Relaxed structures from a DFT study of one Ni atom on free-standing pristine monolayer 1H-MoTe2

They can include metastable forms and reference structures, such as a clean host or a free molecule. Learned potentials proposed many of the starting structures, and made any amorphous part.

A slab (21 Mo, 1 Ni and 42 Te atoms, net moment 2 μB), relaxed in r2SCAN+rVV10:
64
Lattice="15.928 3.0653 0 -10.6187 12.2614 0 0 0 18" pbc="T T F"
Te 1.762 1.021 6.737
Te 5.3 1.024 6.721
Te -0.001 4.082 6.73
Te 3.538 4.083 6.722
Te 7.081 4.09 6.722
Te 10.621 4.083 6.738
Te -1.774 7.144 6.718
Te 8.849 7.146 6.72
Te 12.384 7.144 6.729
Te -5.317 7.159 6.719
Te 1.773 7.158 6.719
Te 5.304 7.155 6.723
Te -7.087 10.225 6.729
Te -3.533 10.22 6.718
Te 0.007 10.22 6.73
Te 3.54 10.224 6.737
Te 7.072 10.22 6.729
Te -1.767 13.287 6.73
Te 14.156 4.061 6.804
Te 1.792 13.296 6.804
Te 5.285 13.297 6.805
Mo 3.532 2.043 8.527
Mo 7.067 2.044 8.516
Mo 0.028 2.058 8.547
Mo 10.59 2.062 8.548
Mo -1.774 5.106 8.523
Mo 1.774 5.12 8.516
Mo 5.308 5.109 8.516
Mo 8.851 5.106 8.527
Mo 12.356 5.122 8.549
Mo -7.083 8.178 8.523
Mo -3.541 8.175 8.513
Mo -0.007 8.164 8.514
Mo 3.538 8.18 8.527
Mo 7.084 8.166 8.516
Mo 10.612 8.184 8.515
Mo -5.3 11.24 8.515
Mo -1.768 11.239 8.523
Mo 1.773 11.207 8.548
Mo 5.306 11.206 8.548
Mo -8.824 11.262 8.549
Mo 3.537 14.306 8.623
Te 1.781 1.033 10.349
Te 5.306 1.021 10.315
Te -3.56 4.119 10.324
Te 0.014 4.121 10.324
Te 3.54 4.094 10.314
Te 7.071 4.087 10.314
Te 10.602 4.094 10.348
Te 5.311 7.148 10.313
Te -5.31 7.159 10.313
Te -1.778 7.151 10.313
Te 1.768 7.155 10.316
Te 8.849 7.152 10.316
Te -7.045 10.219 10.324
Te -3.537 10.214 10.314
Te -0.02 10.186 10.323
Te 3.54 10.201 10.348
Te 7.098 10.188 10.325
Te -1.808 13.28 10.324
Te 14.157 4.233 10.398
Te 1.642 13.21 10.398
Te 5.433 13.211 10.397
Ni 3.538 14.305 11.282

A slab (21 Mo, 1 Ni and 42 Te atoms, net moment 2 μB), relaxed in r2SCAN+rVV10:
64
Lattice="15.928 3.0653 0 -10.6187 12.2614 0 0 0 18" pbc="T T F"
Te 14.104 4.023 7.125
Te 1.766 7.183 7.125
Te -5.257 13.222 7.125
Te 7.06 4.049 7.179
Te 10.607 4.056 7.17
Te -5.301 7.11 7.166
Te -1.757 7.109 7.179
Te 5.295 7.12 7.182
Te 8.833 7.118 7.166
Te 12.394 7.111 7.182
Te -7.076 10.197 7.182
Te -3.537 10.177 7.17
Te -0.006 10.188 7.171
Te 3.543 10.194 7.17
Te 7.082 10.2 7.166
Te 1.769 13.246 7.171
Te -1.767 13.255 7.171
Te 5.311 13.269 7.179
Te 1.772 1.01 7.309
Te 0.013 4.042 7.309
Te 3.518 4.05 7.309
Mo -0.202 1.891 9.043
Mo 3.743 1.898 9.043
Mo 7.079 1.991 8.98
Mo -1.818 5.101 9
Mo 5.351 5.105 9
Mo 8.837 5.07 8.965
Mo 12.383 5.051 8.978
Mo 1.764 5.312 9.043
Mo -3.53 8.138 8.965
Mo 10.606 8.127 8.962
Mo 0.016 8.154 8.98
Mo 3.516 8.16 8.978
Mo 7.069 8.161 8.963
Mo -8.848 11.156 9
Mo -5.286 11.218 8.978
Mo -1.773 11.21 8.965
Mo 1.767 11.206 8.965
Mo 5.306 11.22 8.965
Mo 8.867 11.206 8.963
Mo 0.001 14.273 8.964
Mo 3.519 14.283 8.98
Ni 1.768 3.034 9.679
Te 7.102 4.045 10.779
Te 10.595 4.049 10.765
Te -5.303 7.107 10.756
Te -1.775 7.147 10.779
Te 8.831 7.121 10.756
Te 12.349 7.106 10.773
Te 5.314 7.161 10.773
Te -7.05 10.161 10.773
Te -3.525 10.17 10.765
Te -0.008 10.206 10.765
Te 3.543 10.209 10.765
Te 7.085 10.2 10.756
Te -1.752 13.247 10.765
Te 1.754 13.237 10.765
Te 5.286 13.236 10.779
Te 1.772 0.87 10.875
Te 14.042 3.99 10.862
Te -0.108 4.112 10.875
Te 3.64 4.119 10.875
Te 1.768 7.253 10.862
Te -5.197 13.186 10.862

A slab (21 Mo, 1 Ni and 42 Te atoms), relaxed in r2SCAN+rVV10:
64
Lattice="15.928 3.0653 0 -10.6187 12.2614 0 0 0 18" pbc="T T F"
Te -5.138 7.063 6.88
Te 3.38 10.136 6.893
Te -6.829 10.183 6.867
Te 5.056 13.248 6.879
Te -1.709 7.134 7.041
Te 5.298 7.177 7.026
Te 8.865 7.177 7.018
Te -3.457 10.21 6.987
Te -0.031 10.221 7.034
Te 7.085 10.317 7.001
Te 1.653 13.287 7.007
Te -3.497 4.063 7.061
Te 7.057 4.122 7.076
Te 10.62 4.109 7.073
Te 14.229 4.139 7.148
Te 1.767 7.112 7.074
Te -1.836 13.318 7.067
Te 5.223 1.093 7.155
Te 0.043 4.042 7.154
Te 3.511 4.069 7.155
Te 1.766 0.815 7.456
Mo 7.086 12.713 8.595
Mo -6.725 8.125 8.709
Mo 4.974 11.189 8.715
Mo 8.844 5.159 8.846
Mo -3.507 8.166 8.804
Mo 0.018 8.195 8.847
Mo 3.528 8.217 8.828
Mo 7.083 8.227 8.773
Mo 10.648 8.208 8.815
Mo -5.137 11.241 8.823
Mo -1.777 11.243 8.842
Mo 1.743 11.237 8.813
Mo 3.354 14.308 8.83
Mo 10.569 2.046 8.855
Mo 7.057 2.094 8.89
Mo -1.762 5.132 8.873
Mo 1.772 5.141 8.939
Mo 12.385 5.123 8.884
Mo 5.307 5.184 8.874
Mo 0.016 2.113 9.06
Mo 3.507 2.135 9.059
Ni -8.848 11.854 9.59
Te 7.091 10.425 10.393
Te 5.233 13.359 10.547
Te 10.583 4.107 10.65
Te -1.755 7.192 10.64
Te 8.836 7.238 10.602
Te 5.344 7.269 10.624
Te -0.009 10.241 10.636
Te -7 10.287 10.551
Te -3.553 4.109 10.652
Te 14.101 4.072 10.71
Te 7.082 4.154 10.663
Te -5.216 7.143 10.668
Te 1.783 7.22 10.671
Te -3.483 10.185 10.659
Te 3.461 10.226 10.677
Te -5.275 13.279 10.702
Te -1.798 13.293 10.659
Te 1.686 13.261 10.662
Te -0.041 4.22 10.757
Te 3.591 4.242 10.758
Te 1.77 1.436 11.133

A slab (21 Mo, 1 Ni and 42 Te atoms, net moment 2 μB), relaxed in r2SCAN+rVV10:
64
Lattice="15.928 3.0653 0 -10.6187 12.2614 0 0 0 18" pbc="T T F"
Te 3.558 4.173 7.137
Te -5.182 7.124 7.101
Te 3.401 10.164 7.092
Te 5.338 1.065 7.235
Te -3.525 4.093 7.235
Te 0.009 4.101 7.167
Te 10.577 4.112 7.208
Te 14.093 4.099 7.165
Te 7.061 4.152 7.23
Te 1.766 7.139 7.237
Te -1.735 7.157 7.195
Te 5.32 7.237 7.196
Te 8.843 7.231 7.202
Te -6.887 10.235 7.183
Te -3.426 10.199 7.155
Te -0.014 10.22 7.179
Te -1.794 13.3 7.19
Te 1.688 13.272 7.218
Te 5.142 13.293 7.193
Te 7.058 10.397 7.306
Te 1.742 1.004 7.406
Mo -0.176 2.125 9
Mo 7.096 2.08 9
Mo 10.551 2.052 9
Mo 3.6 2.257 9
Mo -1.717 5.14 9
Mo 1.788 5.061 9
Mo 12.368 5.093 9
Mo 5.26 5.207 9
Mo 8.846 5.194 9
Mo -6.744 8.123 9
Mo -3.506 8.178 9
Mo -0.014 8.206 9
Mo 3.542 8.225 9
Mo 7.078 8.244 9
Mo 10.626 8.239 9
Mo -5.073 11.209 9
Mo -1.74 11.239 9
Mo 1.733 11.184 9
Mo 4.918 11.193 9
Ni -7.669 11.861 9
Mo 7.061 12.719 9
Mo 3.404 14.378 9
Te 1.742 1.004 10.594
Te 7.058 10.397 10.694
Te 5.338 1.065 10.765
Te -3.525 4.093 10.765
Te 0.009 4.101 10.833
Te 10.577 4.112 10.792
Te 14.093 4.1 10.835
Te 7.061 4.152 10.77
Te 1.766 7.14 10.763
Te -1.735 7.157 10.805
Te 5.32 7.237 10.804
Te 8.843 7.231 10.799
Te -6.887 10.235 10.817
Te -3.426 10.199 10.845
Te -0.014 10.22 10.821
Te -1.794 13.3 10.81
Te 1.688 13.272 10.782
Te 5.142 13.293 10.807
Te 3.558 4.173 10.863
Te -5.181 7.123 10.899
Te 3.401 10.164 10.908

A slab (21 Mo, 1 Ni and 42 Te atoms, net moment 2 μB), relaxed in r2SCAN+rVV10:
64
Lattice="15.928 3.0653 0 -10.6187 12.2614 0 0 0 18" pbc="T T F"
Te -3.543 4.147 7.124
Te -1.822 13.252 7.124
Te 5.36 13.255 7.124
Te 1.751 1.016 7.177
Te 5.299 1.023 7.168
Te -0.014 4.086 7.181
Te 3.523 4.084 7.164
Te 7.085 4.078 7.18
Te 5.317 7.142 7.164
Te 8.861 7.141 7.177
Te -5.316 7.155 7.169
Te -1.766 7.16 7.168
Te 1.772 7.167 7.163
Te -7.077 10.221 7.169
Te -3.541 10.213 7.168
Te 0.001 10.236 7.178
Te 3.543 10.23 7.181
Te 7.081 10.21 7.168
Te 10.632 4.073 7.309
Te 14.137 4.081 7.309
Te 1.772 13.304 7.309
Mo 3.528 2.037 8.962
Mo 7.074 2.018 8.976
Mo 0.042 2.072 8.998
Mo -1.794 5.126 8.976
Mo 1.76 5.128 8.96
Mo 5.296 5.093 8.96
Mo 8.8 5.133 8.998
Mo 12.383 5.343 9.044
Mo -7.082 8.177 8.962
Mo -3.543 8.173 8.962
Mo -0.003 8.186 8.962
Mo 3.557 8.173 8.96
Mo 7.088 8.17 8.962
Mo 10.635 8.186 8.978
Mo -8.849 11.219 8.978
Mo -5.308 11.239 8.962
Mo -1.791 11.25 8.978
Mo 1.77 11.188 8.999
Mo 5.333 11.25 8.976
Mo -0.202 14.185 9.044
Mo 3.742 14.192 9.044
Ni 12.387 3.066 9.686
Te 1.793 1.012 10.777
Te 5.285 1.016 10.762
Te 0.005 4.128 10.771
Te 3.522 4.088 10.754
Te 7.039 4.073 10.771
Te 5.315 7.139 10.754
Te -5.317 7.173 10.762
Te -1.766 7.176 10.762
Te 1.776 7.166 10.754
Te 8.843 7.18 10.776
Te -7.061 10.214 10.763
Te -3.555 10.203 10.763
Te -0.024 10.202 10.776
Te 3.569 10.192 10.771
Te 7.094 10.202 10.763
Te 10.508 4.146 10.876
Te -3.542 4.22 10.862
Te 14.261 4.153 10.876
Te -1.887 13.217 10.862
Te 1.772 13.16 10.877
Te 5.423 13.217 10.861

A slab (21 Mo, 1 Ni and 42 Te atoms, net moment 2 μB), relaxed in r2SCAN+rVV10:
64
Lattice="15.928 3.0653 0 -10.6187 12.2614 0 0 0 18" pbc="T T F"
Te -3.535 4.148 7.133
Te -0.117 10.196 7.1
Te 7.243 10.157 7.095
Te 1.79 1.042 7.187
Te 5.257 1.041 7.196
Te -0.001 4.145 7.16
Te 3.509 4.141 7.23
Te 7.035 4.113 7.204
Te 10.572 4.113 7.225
Te -5.247 7.168 7.187
Te -1.751 7.152 7.232
Te 1.786 7.233 7.196
Te 5.314 7.217 7.207
Te 8.883 7.162 7.226
Te -7.009 10.191 7.189
Te -3.55 10.238 7.197
Te -1.911 13.282 7.161
Te 1.576 13.295 7.189
Te 5.483 13.28 7.187
Te 3.575 10.385 7.306
Te 14.168 4.076 7.399
Mo 10.375 2.017 9
Mo 3.515 2.065 9
Mo 7.004 2.05 9
Mo 0.126 2.178 9
Ni 12.993 2.65 8.999
Mo -1.783 5.073 9
Mo 8.815 5.112 9
Mo 1.713 5.199 9
Mo 5.299 5.173 9
Mo 12.313 5.301 9
Mo -7.019 8.132 9
Mo -3.525 8.209 9
Mo 0.017 8.242 9
Mo 3.547 8.235 9
Mo 7.11 8.22 9
Mo 10.688 8.219 9
Mo -5.298 11.25 9
Mo 1.449 11.177 9
Mo 5.717 11.186 9
Mo -8.698 11.272 9
Mo -1.789 11.259 9
Mo 3.572 12.705 8.999
Te 14.168 4.074 10.6
Te 3.575 10.386 10.694
Te 1.79 1.042 10.813
Te 5.257 1.041 10.804
Te -0.001 4.145 10.84
Te 3.509 4.141 10.77
Te 7.035 4.113 10.796
Te 10.572 4.113 10.774
Te -5.247 7.168 10.814
Te -1.751 7.153 10.768
Te 1.786 7.233 10.804
Te 5.314 7.217 10.793
Te 8.883 7.161 10.774
Te -7.01 10.191 10.811
Te -3.55 10.238 10.803
Te -1.91 13.282 10.839
Te 1.577 13.296 10.81
Te 5.483 13.28 10.812
Te -3.535 4.147 10.867
Te -0.117 10.196 10.9
Te 7.243 10.158 10.905

A slab (21 Mo, 1 Ni and 42 Te atoms), relaxed in r2SCAN+rVV10:
64
Lattice="15.928 3.0653 0 -10.6187 12.2614 0 0 0 18" pbc="T T F"
Te 14.159 4.504 6.868
Te -3.581 4.221 7.242
Te 0.052 4.243 7.243
Te 1.806 1.017 7.299
Te 5.282 1.031 7.343
Te 7.044 4.106 7.35
Te 10.561 4.072 7.292
Te 3.543 4.153 7.339
Te -1.757 7.219 7.33
Te -7.021 10.184 7.342
Te -0.078 10.226 7.325
Te 7.172 10.209 7.334
Te -1.854 13.26 7.34
Te -5.293 7.191 7.361
Te 5.296 7.238 7.398
Te 8.835 7.173 7.35
Te 1.804 7.269 7.376
Te -3.548 10.241 7.365
Te 5.388 13.353 7.45
Te 1.693 13.359 7.453
Te 3.55 10.424 7.607
Ni 3.541 14.921 8.411
Mo -0.031 2.135 8.941
Mo 12.405 5.18 8.94
Mo 7.03 2.046 9.146
Mo 3.518 2.093 9.111
Mo -1.768 5.14 9.062
Mo 8.844 5.122 9.117
Mo 1.767 5.185 9.127
Mo 10.628 8.197 9.128
Mo 10.433 2.045 9.171
Mo 5.306 5.16 9.154
Mo -7.045 8.165 9.197
Mo -3.522 8.195 9.154
Mo -0.01 8.217 9.173
Mo 3.543 8.225 9.227
Mo 7.107 8.208 9.186
Mo -8.675 11.24 9.178
Mo -5.315 11.243 9.159
Mo -1.797 11.236 9.189
Mo 1.435 11.189 9.286
Mo 5.661 11.191 9.292
Mo 3.545 12.714 9.407
Te 14.155 3.882 10.545
Te 1.685 1.093 10.846
Te -3.496 4.042 10.847
Te -0.028 4.07 10.846
Te 5.244 1.057 10.935
Te 3.518 4.123 10.924
Te 7.08 4.109 10.929
Te 10.689 4.139 10.851
Te -1.772 7.112 10.926
Te 8.891 7.128 10.939
Te -5.248 7.132 10.961
Te 1.758 7.177 10.976
Te 5.325 7.177 10.982
Te -6.996 10.209 11.013
Te -3.57 10.221 10.968
Te 3.544 10.316 10.999
Te -1.887 13.287 10.995
Te -0.159 10.136 11.108
Te 7.249 10.129 11.119
Te 1.516 13.249 11.121
Te 5.559 13.249 11.132

A slab (21 Mo, 1 Ni and 42 Te atoms, net moment 2 μB), relaxed in r2SCAN+rVV10:
64
Lattice="15.928 3.0653 0 -10.6187 12.2614 0 0 0 18" pbc="T T F"
Te -0.004 4.147 7.124
Te -7.028 10.19 7.124
Te 1.717 13.252 7.124
Te -3.527 4.076 7.177
Te 3.525 4.086 7.181
Te 7.063 4.084 7.164
Te 10.624 4.078 7.18
Te -5.308 7.145 7.168
Te 8.857 7.142 7.164
Te -1.776 7.155 7.169
Te 1.774 7.16 7.168
Te 5.312 7.167 7.164
Te -3.537 10.221 7.169
Te -0.001 10.213 7.169
Te 3.541 10.236 7.177
Te 7.082 10.23 7.18
Te -5.328 13.277 7.177
Te -1.781 13.285 7.168
Te 1.748 1.016 7.309
Te 14.172 4.074 7.309
Te 5.312 13.304 7.309
Mo 7.068 2.037 8.962
Mo 3.582 2.072 8.998
Mo -0.006 2.278 9.044
Mo -1.754 5.121 8.978
Mo 1.746 5.126 8.976
Mo 5.3 5.127 8.96
Mo 8.835 5.093 8.96
Mo 12.34 5.134 8.998
Mo -7.056 8.185 8.976
Mo -3.542 8.177 8.962
Mo -0.003 8.173 8.962
Mo 3.536 8.187 8.962
Mo 7.097 8.173 8.96
Mo 10.628 8.17 8.962
Mo -8.646 11.127 9.044
Mo -5.31 11.218 8.978
Mo -1.769 11.24 8.962
Mo 1.749 11.25 8.978
Mo 5.31 11.188 8.998
Mo 3.337 14.185 9.044
Mo -0.005 14.278 8.976
Ni -0.002 0 9.685
Te -3.545 4.115 10.777
Te 3.544 4.128 10.771
Te 7.062 4.088 10.754
Te 10.579 4.073 10.771
Te -5.294 7.137 10.762
Te 8.855 7.139 10.754
Te -1.778 7.173 10.763
Te 1.774 7.176 10.763
Te 5.316 7.166 10.754
Te -3.521 10.214 10.763
Te -0.016 10.203 10.763
Te 3.516 10.202 10.777
Te 7.109 10.192 10.771
Te -5.286 13.273 10.777
Te -1.794 13.277 10.762
Te 1.872 1.088 10.876
Te 14.047 4.146 10.876
Te -0.002 4.22 10.861
Te -6.966 10.152 10.861
Te 1.653 13.217 10.862
Te 5.312 13.16 10.876

A slab (21 Mo and 42 Te atoms), relaxed in r2SCAN+rVV10:
63
Lattice="15.928 3.0653 0 -10.6187 12.2614 0 0 0 18" pbc="T T F"
Te 1.768 1.022 7.205
Te 5.306 1.022 7.204
Te -3.54 4.087 7.204
Te -0.001 4.088 7.204
Te 3.537 4.088 7.204
Te 7.077 4.087 7.204
Te 10.617 4.087 7.204
Te 14.157 4.087 7.205
Te -5.311 7.152 7.204
Te -1.771 7.153 7.204
Te 1.768 7.154 7.204
Te 5.308 7.154 7.203
Te 8.848 7.152 7.204
Te -7.081 10.218 7.204
Te -3.542 10.218 7.204
Te -0.002 10.219 7.204
Te 3.538 10.219 7.204
Te 7.078 10.218 7.204
Te -1.772 13.283 7.204
Te 1.768 13.284 7.204
Te 5.308 13.284 7.205
Mo -0.002 2.045 9.001
Mo 3.538 2.044 9
Mo 7.076 2.044 9
Mo 10.616 2.044 9
Mo -1.771 5.109 9
Mo 1.768 5.11 9
Mo 5.307 5.11 9
Mo 8.847 5.109 9
Mo 12.386 5.109 9
Mo -7.08 8.174 9
Mo -3.541 8.174 9
Mo -0.002 8.175 9
Mo 3.538 8.175 9
Mo 7.078 8.175 9
Mo 10.618 8.174 9
Mo -8.85 11.239 9.001
Mo -5.311 11.239 9
Mo -1.772 11.24 9
Mo 1.767 11.24 9
Mo 5.308 11.24 9
Mo 3.537 14.305 9.001
Te 1.768 1.022 10.796
Te 5.307 1.022 10.796
Te -3.541 4.087 10.796
Te -0.001 4.088 10.796
Te 3.538 4.088 10.796
Te 7.077 4.087 10.796
Te 10.617 4.087 10.796
Te 14.157 4.087 10.796
Te -5.311 7.152 10.796
Te -1.771 7.153 10.796
Te 1.768 7.154 10.796
Te 5.308 7.154 10.796
Te 8.848 7.152 10.796
Te -7.081 10.217 10.797
Te -3.542 10.218 10.796
Te -0.002 10.218 10.796
Te 3.538 10.219 10.796
Te 7.078 10.218 10.796
Te -1.773 13.283 10.796
Te 1.767 13.283 10.797
Te 5.308 13.283 10.796
